Relaxed point defects in RbLaZnTe3 (Cmcm)

Each is one defect in a periodic cell, named by the atoms that it adds and removes. Nearby atoms may have rearranged, and its site needn't be the most stable one. Unless it was free, the lattice is the bulk crystal's, which may come from another functional.

Li in place of one Zn atom (La8LiRb8Te24Zn7, charge +1), relaxed in r2SCAN:
48
Lattice="-6.8469 8.1018 0 -11.4116 -8.1018 0 2.2823 8.1018 12.2269" pbc="T T T"
La -9.025 0.045 0.09
La -13.813 0.085 0.073
Te -9.104 5.928 0.842
Te -4.562 5.993 0.845
Te -6.842 -2.148 0.862
Te -11.463 -1.905 1.645
Rb -2.439 3.821 3.033
Rb -9.091 -4.135 3.076
Zn -6.797 -0.659 3.059
Li -11.383 0.413 3.073
Te -4.52 0.896 3.058
Te -13.976 1.186 3.064
Te -8.793 1.223 3.058
Rb -11.391 4.029 3.059
Rb -6.729 4.067 3.055
Zn -9.116 7.405 3.059
Zn -4.622 7.467 3.055
Te -6.902 9.05 3.059
Te -11.469 -1.909 4.472
Te -9.114 5.925 5.276
Te -13.68 5.968 5.268
Te -4.558 5.982 5.256
La -9.018 0.049 6.031
La -2.401 8.168 6.046
La -6.88 8.042 6.146
La -11.363 8.044 6.15
Te -11.416 2.015 6.863
Te -6.781 2.071 6.973
Te -9.123 10.174 7.043
Te -4.636 10.188 7.014
Rb -9.151 4.061 8.959
Te -9.143 -1.04 9.087
Zn -11.412 0.586 9.101
Rb -13.686 4.087 9.101
Te -2.269 7.057 9.086
Zn -6.853 0.596 9.167
Rb -4.556 4.085 9.231
Zn -9.128 8.696 9.232
Zn -4.575 8.667 9.182
Te -11.397 7.071 9.257
Te -6.869 7.052 9.26
Rb -6.857 12.157 9.38
Te -11.415 2.067 11.29
Te -6.917 2.111 11.338
Te -4.494 10.157 11.365
Te -9.13 10.126 11.47
La -2.239 8.02 12.198
La -4.595 16.162 12.196
